Relaxed structures from a DFT study of these cases:
- an In vacancy with added 3 H near the interface of amorphous Al2O3 on bixbyite In2O3(001)
- an In vacancy near the interface of amorphous Al2O3 on bixbyite In2O3(001)

They can include metastable forms and reference structures, such as a clean host or a free molecule. Learned potentials proposed many of the starting structures, and made any amorphous part.

A periodic cell (Al44H3In47O138), relaxed in r2SCAN:
232
Lattice="10.1571 0 0 0 10.1571 0 0 0 26.5713" pbc="T T T"
O 6.556 4.006 0.131
O 1.958 4.521 0.193
O 3.874 9.412 0.329
In 2.653 7.717 0.926
In 0.098 4.935 1.034
In 7.883 2.663 1.144
In 7.597 7.711 1.141
In 0.21 9.791 1.073
In 2.715 2.798 1.186
In 5.311 5.391 1.193
In 5.27 0.529 1.256
O 9.313 1.207 2.097
O 1.192 6.405 2.131
O 6.309 9.065 2.131
O 4.203 4.003 2.228
O 3.996 6.759 2.304
O 1.721 9.126 2.408
O 3.652 1.321 2.53
O 8.764 4.119 2.48
O 6.769 6.292 2.503
O 9.071 8.62 2.465
O 6.497 1.705 2.628
O 1.381 3.609 2.648
In 7.826 0.092 3.327
In 2.658 5.218 3.31
In 0.486 7.729 3.647
In 9.988 2.659 3.675
In 5.517 7.721 3.655
In 4.914 2.657 3.759
In 2.662 0.139 3.973
In 7.798 5.204 4.044
O 4.01 8.707 4.74
O 1.353 1.69 4.832
O 6.45 3.658 4.822
O 9.113 6.786 4.807
O 8.744 1.254 4.858
O 3.664 4.126 4.913
O 1.738 6.335 4.882
O 6.798 9.159 4.854
O 6.336 6.417 5.229
O 1.256 9.095 5.197
O 4.094 1.317 5.272
O 9.22 4.014 5.262
In 0.152 0.467 6.21
In 2.688 2.693 6.226
In 7.78 2.687 6.233
In 5.252 4.88 6.244
In 0.161 5.571 6.233
In 7.769 7.748 6.22
In 2.682 7.777 6.205
In 5.241 9.952 6.194
O 6.332 1.353 7.177
O 1.278 4.042 7.236
O 4.131 6.445 7.177
O 9.202 9.082 7.186
O 3.659 9.199 7.539
O 1.717 1.275 7.582
O 9.116 1.681 7.608
O 6.822 4.126 7.58
O 8.756 6.338 7.582
O 1.357 6.821 7.649
O 6.427 8.734 7.617
O 4.029 3.662 7.68
In 7.761 0.144 8.387
In 2.719 5.272 8.381
In 4.898 7.782 8.748
In 0.465 2.667 8.754
In 5.588 2.716 8.784
In 9.959 7.76 8.805
In 2.705 0.179 9.094
In 7.877 5.219 9.169
O 9.113 3.598 9.818
O 6.783 1.253 9.921
O 6.442 6.81 9.853
O 1.354 8.777 9.892
O 4.012 1.754 9.954
O 1.798 4.095 9.971
O 3.643 6.381 9.955
O 8.739 9.25 9.954
O 6.396 4.054 10.331
O 4.124 9.161 10.302
O 1.264 1.367 10.36
H 1.089 4.557 10.445
O 9.267 6.474 10.43
In 7.847 2.659 11.204
In 5.219 0.541 11.32
In 5.264 5.599 11.276
In 7.758 7.786 11.288
In 2.718 7.862 11.279
In 0.133 10.005 11.312
In 2.66 2.63 11.422
H 0.381 6.367 11.564
H 9.223 4.663 12.026
O 4.141 4.036 12.162
O 1.129 6.501 12.236
O 6.291 9.133 12.235
O 9.218 1.403 12.401
O 6.467 1.837 12.61
O 6.785 6.378 12.641
O 8.693 4.143 12.653
O 3.966 6.864 12.694
O 9.108 8.797 12.672
O 1.703 9.201 12.678
O 3.67 1.294 12.872
O 1.478 3.582 12.892
In 7.682 0.157 13.428
In 2.687 5.24 13.357
In 4.958 2.794 13.813
In 0.412 7.777 13.837
In 10.049 2.756 13.929
In 5.49 7.769 13.922
In 7.863 5.375 14.217
In 2.56 0.1 14.298
O 3.952 4.398 14.822
O 8.926 7.03 14.91
O 6.954 9.004 14.879
O 4.155 9.079 15.016
O 1.073 1.431 15.13
O 6.736 3.618 15.057
O 8.686 1.156 15.205
O 5.8 1.311 15.175
O 2.042 6.32 15.179
O 9.372 4.205 15.335
O 6.119 6.215 15.297
O 1.117 8.942 15.464
Al 7.263 2.043 15.776
Al 7.973 8.125 15.944
Al 4.781 0.21 16.061
Al 10.133 0.211 16.118
Al 5.961 4.749 16.217
O 3.349 1.213 16.318
Al 3.091 4.982 16.271
O 1.647 3.918 16.427
Al 1.703 7.37 16.642
Al 0.088 4.806 16.74
Al 1.909 2.125 16.775
O 9.119 9.09 16.922
O 4.617 4.09 17.157
O 0.176 6.53 17.238
O 7.44 4.892 17.353
O 7.041 7.657 17.355
O 7.323 2.11 17.542
O 3.033 6.272 17.541
O 5.648 9.996 17.516
O 0.601 1.119 17.564
O 1.425 8.571 17.994
Al 9.832 8.127 18.336
Al 8.004 3.522 18.405
O 9.781 3.982 18.353
Al 7.446 6.318 18.373
O 2.402 2.821 18.524
Al 5.859 8.442 18.473
Al 4.129 3.225 18.6
Al 6.525 0.879 18.705
O 4.172 8.227 18.927
O 5.926 6.502 19.217
Al 0.713 0.711 19.297
Al 3.789 6.422 19.28
Al 2.565 8.759 19.3
O 4.991 1.827 19.38
O 8.76 6.96 19.415
Al 1.072 3.592 19.471
O 6.808 9.433 19.577
O 9.715 9.513 19.628
O 6.896 3.934 19.695
O 4.182 4.591 19.702
O 2.411 0.281 19.785
O 7.691 1.462 20.024
O 2.188 7.241 20.101
O 0.252 2.184 20.208
O 1.798 4.718 20.623
Al 5.889 5.295 20.601
Al 8.202 9.869 20.664
Al 3.93 1.006 20.777
Al 6.488 2.576 20.91
O 4.377 6.361 21.188
Al 8.497 6.826 21.229
Al 1.554 6.308 21.449
O 3.085 2.429 21.526
Al 3.612 4.218 21.488
Al 9.305 2.291 21.648
O 5.55 1.217 21.732
O 7.249 5.723 21.679
O 5.429 3.934 21.772
O 7.847 8.405 21.792
O 3.731 9.487 21.766
O 9.995 6.172 21.942
O 9.138 0.551 22.038
O 7.777 2.995 22.077
Al 4 7.727 22.221
O 0.211 3.396 22.582
O 2.351 7.31 22.742
O 1.466 0.934 22.941
Al 1.893 2.806 22.923
Al 6.901 4.229 23.081
O 2.791 4.475 23.061
Al 2.919 10.142 23.189
Al 10.141 0.049 23.404
Al 9.94 4.984 23.366
Al 6.922 8.304 23.355
Al 5.712 1.179 23.481
O 5.205 7.759 23.524
O 0.102 8.539 23.93
O 6.885 10.022 23.993
O 4.087 0.908 24.116
O 8.411 4.689 24.121
O 6.1 5.395 24.145
O 6.155 2.728 24.156
O 7.943 7.372 24.42
O 0.873 5.841 24.492
Al 1.742 7.636 24.482
O 2.507 9.285 24.616
O 1.7 3.003 24.693
O 9.477 1.016 24.79
Al 4.845 6.359 24.909
Al 2.417 4.783 25.03
Al 7.483 5.787 25.248
O 3.137 6.763 25.341
Al 7.91 0.332 25.393
Al 9.444 7.758 25.389
O 4.21 4.59 25.547
Al 0.461 2.179 25.613
Al 5.328 3.217 25.633
Al 3.217 0.416 25.744
O 6.05 6.736 26.281
O 0.882 8.03 26.297
O 8.606 9.125 26.313
O 4.232 1.953 26.433
O 6.922 1.169 26.517
O 8.8 6.318 26.516
O 1.583 1.083 26.554
O 9.585 3.181 26.564

A periodic cell (Al44H3In47O138), relaxed in r2SCAN:
232
Lattice="10.1571 0 0 0 10.1571 0 0 0 26.5713" pbc="T T T"
O 6.56 4.005 0.13
O 1.959 4.521 0.194
O 3.875 9.413 0.329
In 2.654 7.716 0.914
In 0.096 4.937 1.022
In 7.885 2.663 1.139
In 7.59 7.711 1.132
In 0.208 9.791 1.065
In 5.271 0.531 1.25
In 2.713 2.796 1.178
In 5.301 5.389 1.178
O 9.314 1.208 2.103
O 1.189 6.404 2.121
O 6.305 9.066 2.127
O 4.2 4.004 2.223
O 3.99 6.759 2.298
O 1.718 9.125 2.402
O 3.649 1.32 2.527
O 8.763 4.119 2.478
O 6.758 6.292 2.492
O 9.065 8.625 2.455
O 6.499 1.707 2.628
O 1.383 3.606 2.647
In 7.824 0.092 3.317
In 2.651 5.221 3.296
In 0.48 7.73 3.631
In 5.502 7.723 3.642
In 4.912 2.658 3.744
In 9.986 2.662 3.668
In 2.656 0.136 3.965
In 7.789 5.211 4.03
O 3.999 8.707 4.738
O 1.346 1.691 4.833
O 6.439 3.665 4.817
O 9.101 6.793 4.775
O 6.782 9.172 4.843
O 8.742 1.249 4.867
O 3.661 4.129 4.902
O 1.728 6.331 4.872
O 6.319 6.422 5.215
O 1.242 9.096 5.189
O 4.098 1.317 5.263
O 9.209 4.011 5.257
In 0.146 0.47 6.212
In 2.7 2.692 6.202
In 7.76 2.677 6.202
In 5.232 4.891 6.231
In 0.143 5.577 6.215
In 2.663 7.776 6.196
In 7.756 7.774 6.189
In 5.227 9.949 6.196
O 6.329 1.356 7.183
O 1.288 4.043 7.225
O 4.112 6.449 7.171
O 9.179 9.111 7.184
O 8.714 6.352 7.503
O 3.634 9.202 7.535
O 1.742 1.252 7.562
O 9.113 1.735 7.649
O 6.8 4.117 7.579
O 1.325 6.818 7.631
O 6.401 8.734 7.616
O 4.013 3.667 7.678
In 7.733 0.138 8.402
In 2.703 5.29 8.386
In 0.609 2.662 8.734
In 5.55 2.718 8.799
In 4.834 7.808 8.764
In 9.93 7.753 8.802
H 8.498 2.912 8.919
In 2.685 0.146 9.121
In 7.718 5.358 9.101
O 8.946 3.469 9.589
O 6.79 1.311 9.934
O 6.348 6.868 9.874
O 1.315 8.777 9.881
O 3.995 1.748 9.958
O 1.73 4.136 9.997
O 3.599 6.377 9.954
O 8.72 9.262 9.952
O 1.258 1.394 10.348
O 6.389 4.096 10.327
O 9.108 6.437 10.284
O 4.069 9.15 10.336
H 1.188 4.719 10.558
In 5.192 0.525 11.343
In 7.761 2.726 11.31
In 5.236 5.634 11.316
In 2.63 7.799 11.326
In 7.764 7.781 11.297
In 0.111 10.027 11.307
In 2.668 2.638 11.452
H 9.309 4.801 12.052
O 4.145 4.038 12.171
O 6.307 9.147 12.231
O 9.184 1.447 12.378
O 1.273 6.473 12.367
O 6.428 1.836 12.644
O 8.764 4.197 12.59
O 6.825 6.369 12.64
O 1.678 9.278 12.645
O 4.051 6.894 12.688
O 9.102 8.812 12.662
O 3.68 1.284 12.879
O 1.52 3.53 12.942
In 7.687 0.155 13.435
In 2.683 5.279 13.387
In 0.425 7.74 13.778
In 10.071 2.744 13.941
In 4.926 2.792 13.853
In 5.512 7.773 13.936
In 7.892 5.378 14.216
In 2.558 0.077 14.297
O 3.973 4.41 14.835
O 8.946 7.033 14.909
O 6.969 9.004 14.889
O 4.164 9.085 15.024
O 1.085 1.41 15.142
O 6.759 3.617 15.051
O 8.699 1.158 15.195
O 5.808 1.314 15.194
O 9.394 4.208 15.326
O 6.15 6.218 15.301
O 2.119 6.288 15.274
O 1.117 8.908 15.444
Al 7.276 2.044 15.778
Al 7.99 8.115 15.946
Al 4.786 0.211 16.074
Al 10.155 0.188 16.117
Al 5.973 4.748 16.209
O 3.363 1.22 16.333
Al 3.101 4.99 16.295
O 1.659 3.904 16.44
Al 0.107 4.804 16.74
Al 1.712 7.361 16.659
Al 1.918 2.118 16.784
O 9.13 9.087 16.93
O 4.639 4.085 17.164
O 0.18 6.527 17.253
O 7.453 4.887 17.355
O 7.055 7.654 17.361
O 7.342 2.103 17.545
O 5.654 9.988 17.526
O 0.611 1.108 17.568
O 3.039 6.246 17.609
O 1.439 8.571 17.998
Al 9.842 8.122 18.342
Al 8.018 3.519 18.406
O 9.795 3.979 18.355
Al 7.46 6.313 18.375
O 2.417 2.815 18.538
Al 5.871 8.434 18.482
Al 4.144 3.221 18.603
Al 6.54 0.872 18.706
O 4.188 8.222 18.952
O 5.948 6.499 19.232
Al 0.725 0.708 19.301
Al 3.795 6.413 19.302
Al 2.579 8.757 19.305
O 5.008 1.825 19.387
O 8.77 6.956 19.423
Al 1.086 3.591 19.474
O 6.824 9.428 19.58
O 9.73 9.508 19.636
O 6.915 3.928 19.702
O 4.204 4.579 19.716
O 2.424 0.28 19.791
O 7.706 1.456 20.03
O 2.192 7.253 20.122
O 0.265 2.182 20.213
O 1.812 4.718 20.633
Al 5.902 5.283 20.601
Al 8.215 9.863 20.665
Al 3.939 1.005 20.777
Al 6.499 2.568 20.911
O 4.38 6.347 21.199
Al 8.501 6.82 21.232
O 3.096 2.425 21.536
Al 3.626 4.217 21.496
Al 1.556 6.308 21.454
Al 9.312 2.286 21.646
O 5.558 1.209 21.735
O 7.256 5.716 21.691
O 5.443 3.926 21.781
O 7.855 8.4 21.796
O 3.739 9.481 21.772
O 9.999 6.167 21.949
O 9.146 0.546 22.041
O 7.785 2.987 22.085
Al 4.002 7.722 22.219
O 0.218 3.391 22.588
O 2.358 7.301 22.753
O 1.472 0.931 22.946
Al 1.902 2.801 22.925
Al 6.907 4.226 23.078
O 2.806 4.467 23.074
Al 2.925 10.139 23.189
Al 10.147 0.044 23.404
Al 9.944 4.979 23.367
Al 6.926 8.299 23.353
Al 5.716 1.175 23.482
O 5.208 7.752 23.525
O 0.105 8.534 23.93
O 6.886 10.016 23.995
O 4.092 0.903 24.12
O 8.416 4.684 24.126
O 6.161 2.72 24.162
O 6.101 5.385 24.151
O 7.944 7.367 24.421
O 0.876 5.835 24.496
Al 1.745 7.633 24.482
O 2.508 9.284 24.618
O 1.708 2.997 24.698
O 9.482 1.01 24.793
Al 4.849 6.365 24.903
Al 2.421 4.777 25.029
Al 7.486 5.781 25.247
O 3.142 6.766 25.348
Al 7.912 0.329 25.39
Al 9.444 7.754 25.384
Al 0.463 2.175 25.61
Al 5.331 3.219 25.63
O 4.214 4.594 25.561
Al 3.219 0.414 25.742
O 6.052 6.74 26.278
O 0.88 8.029 26.297
O 8.607 9.121 26.309
O 4.236 1.954 26.434
O 6.93 1.162 26.522
O 8.8 6.315 26.516
O 1.584 1.081 26.557
O 9.59 3.175 26.564

A periodic cell (Al44H3In47O138), relaxed in r2SCAN:
232
Lattice="10.1571 0 0 0 10.1571 0 0 0 26.5713" pbc="T T T"
O 6.57 4.017 0.121
O 1.965 4.527 0.192
O 3.88 9.42 0.326
In 2.659 7.724 0.911
In 0.101 4.945 1.018
In 7.89 2.672 1.134
In 7.595 7.718 1.127
In 0.213 9.797 1.059
In 5.275 0.539 1.246
In 2.719 2.803 1.176
In 5.306 5.396 1.174
O 9.32 1.217 2.094
O 1.196 6.413 2.115
O 6.31 9.074 2.119
O 4.206 4.011 2.22
O 3.995 6.766 2.293
O 9.07 8.635 2.446
O 1.723 9.135 2.396
O 3.655 1.328 2.524
O 8.769 4.128 2.471
O 6.763 6.3 2.485
O 6.503 1.717 2.621
O 1.389 3.613 2.643
In 7.83 0.102 3.308
In 2.657 5.228 3.292
In 0.486 7.74 3.623
In 5.506 7.732 3.633
In 4.918 2.667 3.743
In 9.993 2.67 3.662
In 2.66 0.148 3.962
In 7.795 5.221 4.023
O 4.004 8.72 4.727
O 1.354 1.706 4.832
O 6.445 3.676 4.81
O 9.105 6.803 4.755
O 6.786 9.183 4.83
O 8.747 1.261 4.854
O 3.665 4.138 4.903
O 1.732 6.339 4.864
O 9.221 4.02 5.247
O 6.319 6.433 5.204
O 1.247 9.107 5.182
O 4.101 1.331 5.261
In 0.15 0.484 6.203
In 2.705 2.706 6.208
In 7.77 2.689 6.194
In 5.237 4.903 6.229
In 0.149 5.587 6.204
In 2.671 7.785 6.184
In 7.759 7.784 6.173
In 5.236 9.964 6.185
O 6.338 1.37 7.173
O 1.29 4.058 7.243
O 4.112 6.457 7.163
O 9.18 9.125 7.163
O 8.716 6.356 7.467
O 3.641 9.214 7.519
O 1.742 1.271 7.564
O 9.122 1.74 7.634
O 6.811 4.13 7.565
O 1.334 6.832 7.618
O 6.408 8.752 7.602
O 4.015 3.682 7.688
In 7.737 0.156 8.4
In 2.697 5.301 8.39
In 0.593 2.674 8.74
In 4.846 7.819 8.741
In 5.576 2.736 8.789
In 9.934 7.781 8.764
H 8.468 2.901 8.947
In 2.695 0.16 9.102
In 7.748 5.359 9.088
O 8.938 3.471 9.586
O 6.36 6.872 9.838
O 6.813 1.344 9.933
O 4.018 1.753 9.933
O 3.602 6.392 9.941
O 1.324 8.8 9.857
O 8.727 9.275 9.935
O 1.689 4.162 10.053
O 9.134 6.473 10.219
O 6.385 4.111 10.313
O 4.079 9.165 10.315
O 1.278 1.421 10.359
H 1.105 4.756 10.564
In 5.222 0.525 11.312
In 5.255 5.65 11.28
In 2.635 7.82 11.296
In 7.785 7.759 11.269
In 0.115 10.015 11.293
In 2.711 2.658 11.387
In 7.775 2.788 11.368
O 4.108 4.077 12.152
O 6.313 9.132 12.206
O 9.168 1.353 12.354
O 1.321 6.456 12.361
O 6.397 1.8 12.632
O 6.818 6.376 12.613
O 9.11 8.759 12.641
O 1.677 9.257 12.632
O 4.086 6.941 12.654
O 8.684 4.004 12.768
O 3.627 1.33 12.879
O 1.573 3.415 13.147
In 7.689 0.117 13.403
In 2.773 5.393 13.385
H 2.112 3.017 13.85
In 0.408 7.706 13.761
In 4.96 2.773 13.858
In 5.542 7.771 13.928
In 9.838 2.718 13.978
In 7.901 5.323 14.15
In 2.537 0.06 14.287
O 3.797 4.253 14.802
O 8.942 6.985 14.905
O 6.994 8.977 14.878
O 4.153 9.068 15.015
O 1.056 1.442 15.117
O 6.713 3.575 15.104
O 8.667 1.129 15.204
O 5.787 1.265 15.199
O 6.096 6.151 15.259
O 2.174 6.312 15.277
O 9.337 4.174 15.444
O 1.097 8.911 15.423
Al 7.239 2.004 15.803
Al 8.014 8.089 15.94
Al 4.751 0.188 16.084
Al 10.148 0.184 16.109
O 3.326 1.199 16.329
Al 6.038 4.744 16.266
Al 3.096 4.974 16.299
O 1.64 3.916 16.476
Al 1.725 7.356 16.666
Al 1.896 2.125 16.784
Al 0.087 4.799 16.792
O 9.134 9.075 16.931
O 4.638 4.099 17.143
O 0.19 6.533 17.262
O 7.049 7.628 17.34
O 7.472 4.886 17.399
O 5.634 9.972 17.532
O 0.598 1.109 17.564
O 7.333 2.09 17.563
O 3.027 6.231 17.622
O 1.455 8.582 17.986
Al 9.86 8.127 18.344
Al 8.026 3.499 18.431
O 9.794 3.985 18.412
Al 7.485 6.324 18.393
O 2.421 2.81 18.545
Al 5.873 8.413 18.481
Al 4.148 3.224 18.593
Al 6.529 0.858 18.713
O 4.189 8.204 18.958
O 5.976 6.511 19.25
Al 0.73 0.711 19.298
Al 3.769 6.404 19.311
Al 2.585 8.761 19.304
O 5.002 1.821 19.38
O 8.79 6.969 19.432
Al 1.099 3.588 19.496
O 6.837 9.415 19.568
O 9.742 9.51 19.635
O 6.908 3.915 19.711
O 4.214 4.579 19.708
O 2.429 0.283 19.786
O 7.702 1.448 20.035
O 2.177 7.261 20.122
O 0.276 2.175 20.225
O 1.83 4.726 20.64
Al 5.907 5.281 20.599
Al 8.222 9.861 20.662
Al 3.937 1.011 20.773
Al 6.502 2.565 20.919
O 4.37 6.341 21.198
Al 8.506 6.823 21.239
O 3.098 2.432 21.534
Al 3.631 4.225 21.499
Al 1.557 6.315 21.461
O 5.555 1.21 21.734
Al 9.319 2.283 21.656
O 7.262 5.713 21.69
O 5.445 3.929 21.785
O 7.856 8.402 21.796
O 3.739 9.482 21.768
O 9.15 0.543 22.043
O 10.002 6.167 21.954
O 7.791 2.984 22.088
Al 4.005 7.724 22.217
O 0.225 3.394 22.589
O 2.361 7.306 22.755
O 1.476 0.934 22.944
Al 1.91 2.804 22.928
Al 6.912 4.229 23.078
O 2.814 4.468 23.081
Al 2.928 10.139 23.187
Al 10.153 0.045 23.405
Al 9.947 4.979 23.372
Al 6.929 8.303 23.354
Al 5.717 1.178 23.481
O 5.212 7.754 23.52
O 0.109 8.534 23.927
O 6.888 10.02 23.994
O 4.093 0.906 24.117
O 8.419 4.685 24.128
O 6.104 5.388 24.149
O 6.164 2.723 24.159
O 7.948 7.367 24.418
O 0.882 5.837 24.497
Al 1.748 7.636 24.485
O 2.51 9.288 24.617
O 1.713 2.999 24.699
O 9.487 1.014 24.79
Al 4.854 6.368 24.902
Al 2.428 4.781 25.028
Al 7.488 5.781 25.249
O 3.147 6.772 25.347
Al 7.916 0.335 25.387
Al 9.447 7.757 25.382
Al 0.467 2.179 25.609
Al 5.338 3.225 25.627
O 4.22 4.6 25.563
Al 3.222 0.42 25.739
O 6.056 6.747 26.274
O 0.883 8.032 26.293
O 8.609 9.126 26.303
O 4.241 1.96 26.43
O 6.934 1.172 26.517
O 8.805 6.32 26.513
O 1.589 1.085 26.554
O 9.595 3.184 26.558

A periodic cell (Al44H3In47O138), relaxed in HSE06:
232
Lattice="10.1571 0 0 0 10.1571 0 0 0 26.5713" pbc="T T T"
O 9.581 3.228 -0.002
O 6.438 3.991 0.179
O 1.944 4.499 0.259
O 3.868 9.492 0.362
In 2.677 7.783 0.954
In 7.867 2.688 1.123
In 0.084 4.954 1.086
In 7.61 7.76 1.148
In 0.209 9.839 1.078
In 5.288 0.578 1.249
In 2.708 2.796 1.241
In 5.354 5.438 1.275
O 9.308 1.242 2.101
O 1.19 6.432 2.15
O 6.313 9.097 2.133
O 4.185 4.052 2.248
O 4.005 6.798 2.333
O 1.71 9.172 2.418
O 8.739 4.135 2.487
O 6.798 6.348 2.531
O 9.072 8.662 2.483
O 3.658 1.348 2.552
O 6.491 1.731 2.632
O 1.367 3.635 2.684
In 7.819 0.126 3.33
In 2.647 5.248 3.324
In 9.973 2.679 3.685
In 0.478 7.76 3.658
In 5.525 7.769 3.671
In 4.907 2.683 3.768
In 2.66 0.164 3.991
In 7.798 5.228 4.065
O 1.345 1.711 4.839
O 6.441 3.684 4.818
O 9.11 6.806 4.832
O 4.007 8.735 4.75
O 8.739 1.283 4.858
O 3.651 4.139 4.922
O 1.728 6.362 4.888
O 6.789 9.189 4.861
O 6.329 6.439 5.234
O 1.254 9.12 5.205
O 4.088 1.34 5.28
O 9.206 4.04 5.272
In 0.15 0.504 6.214
In 2.676 2.707 6.241
In 7.765 2.698 6.23
In 5.229 4.899 6.236
In 0.157 5.589 6.245
In 2.682 7.795 6.208
In 7.748 7.77 6.225
In 5.223 9.971 6.209
O 6.324 1.367 7.177
O 1.269 4.063 7.249
O 4.121 6.46 7.177
O 9.178 9.121 7.154
O 3.649 9.21 7.545
O 1.702 1.295 7.593
O 9.104 1.705 7.61
O 6.787 4.126 7.55
O 8.75 6.375 7.62
O 1.349 6.836 7.638
O 6.409 8.75 7.623
O 4.02 3.675 7.675
In 7.741 0.17 8.388
In 2.721 5.284 8.386
In 9.971 7.847 8.733
In 0.447 2.698 8.777
In 5.554 2.709 8.787
In 4.885 7.795 8.769
In 2.683 0.175 9.109
In 7.805 5.194 9.113
O 9.064 3.635 9.798
O 6.474 6.808 9.843
O 6.761 1.264 9.92
O 3.995 1.733 9.947
O 3.659 6.384 9.94
O 1.334 8.783 9.881
O 8.721 9.238 9.92
O 1.812 4.099 9.969
O 1.239 1.378 10.347
O 6.365 4.058 10.303
O 4.09 9.145 10.317
O 9.279 6.546 10.4
H 1.235 4.613 10.546
H 10.002 6.379 11.045
In 7.817 2.671 11.209
In 5.188 0.541 11.334
In 5.254 5.593 11.295
In 2.673 7.811 11.311
In 7.694 7.846 11.293
In 0.12 10.012 11.311
In 2.657 2.614 11.435
O 4.126 4.023 12.148
H 9.356 4.553 12.125
O 6.277 9.156 12.241
O 1.213 6.475 12.277
O 9.179 1.389 12.381
O 6.444 1.839 12.612
O 6.817 6.373 12.61
O 9.089 8.794 12.632
O 8.688 4.103 12.655
O 4.032 6.856 12.674
O 1.685 9.236 12.652
O 3.67 1.274 12.867
O 1.438 3.54 12.862
In 2.644 5.245 13.33
In 7.668 0.156 13.443
In 4.931 2.767 13.839
In 0.41 7.733 13.762
In 10.047 2.705 13.933
In 5.502 7.74 13.932
In 7.865 5.357 14.201
In 2.575 0.046 14.295
O 3.862 4.32 14.779
O 8.924 7.016 14.861
O 6.974 8.965 14.876
O 4.174 9.043 14.998
O 1.072 1.365 15.102
O 6.726 3.59 15.078
O 8.686 1.137 15.202
O 5.81 1.261 15.193
O 2.083 6.256 15.227
O 9.355 4.176 15.297
O 6.122 6.168 15.27
O 1.108 8.868 15.435
Al 7.258 2.016 15.786
Al 7.998 8.088 15.948
Al 4.801 0.141 16.08
Al 10.155 0.155 16.1
Al 5.999 4.741 16.245
Al 3.043 4.928 16.245
O 3.358 1.155 16.262
O 1.607 3.842 16.399
Al 1.647 7.295 16.642
Al 1.928 2.067 16.733
Al 0.067 4.767 16.698
O 9.141 9.062 16.924
O 4.615 4.077 17.108
O 0.096 6.493 17.193
O 7.444 4.877 17.385
O 7.074 7.614 17.364
O 0.645 1.059 17.539
O 7.303 2.064 17.555
O 2.847 6.118 17.608
O 5.587 9.9 17.582
O 1.457 8.485 18.019
O 9.762 3.928 18.292
Al 7.994 3.482 18.401
Al 7.591 6.32 18.395
Al 9.862 8.129 18.36
O 2.45 2.765 18.467
Al 4.166 3.197 18.554
Al 5.859 8.298 18.576
Al 6.514 0.817 18.719
O 4.144 7.988 18.962
Al 0.761 0.697 19.277
Al 1.091 3.583 19.337
Al 2.601 8.706 19.337
O 5.013 1.816 19.382
Al 3.353 6.214 19.371
O 6.214 6.595 19.398
O 8.901 6.948 19.449
O 4.288 4.567 19.645
O 6.815 9.411 19.604
O 9.741 9.53 19.61
O 6.941 3.909 19.723
O 2.461 0.254 19.767
O 7.719 1.444 20.048
O 0.298 2.19 20.158
O 1.878 4.877 20.232
O 2.121 7.319 20.295
Al 5.944 5.316 20.593
Al 8.239 9.831 20.658
Al 3.934 1.016 20.776
Al 6.487 2.571 20.915
O 4.29 6.259 21.211
Al 8.568 6.782 21.251
Al 3.69 4.248 21.406
Al 9.255 2.264 21.549
O 3.1 2.481 21.507
Al 1.67 6.162 21.628
O 5.533 1.233 21.739
O 7.309 5.678 21.736
O 5.448 3.95 21.782
O 7.901 8.371 21.798
O 3.746 9.501 21.783
O 9.182 0.536 22.015
O 10.059 6.12 21.993
O 7.755 2.946 22.111
Al 3.991 7.718 22.19
O 0.143 3.389 22.488
O 2.486 4.677 22.672
Al 1.822 2.864 22.803
O 2.405 7.351 22.861
O 1.502 0.98 22.952
Al 6.945 4.246 23.083
Al 2.946 0.005 23.209
Al 6.944 8.308 23.339
Al 0.013 0.091 23.404
Al 9.974 4.958 23.392
Al 5.735 1.203 23.481
O 5.227 7.736 23.483
O 0.124 8.588 23.966
O 6.904 10.034 23.982
O 4.117 0.929 24.134
O 6.166 2.742 24.176
O 8.445 4.699 24.16
O 6.137 5.394 24.182
O 7.957 7.412 24.443
Al 1.769 7.71 24.539
O 1.641 3.167 24.586
O 0.869 5.883 24.556
O 2.509 9.358 24.662
O 9.495 1.064 24.785
Al 4.837 6.357 24.897
Al 2.323 4.871 25.151
Al 7.509 5.836 25.241
O 4.104 4.593 25.289
Al 7.931 0.358 25.379
Al 9.464 7.797 25.403
O 3.145 6.822 25.463
Al 0.469 2.266 25.578
Al 5.263 3.28 25.582
Al 3.229 0.485 25.756
O 6.032 6.724 26.298
O 0.889 8.089 26.338
O 8.623 9.162 26.324
O 4.215 2.016 26.441
O 1.591 1.186 26.533
O 6.95 1.165 26.53
O 8.799 6.358 26.542
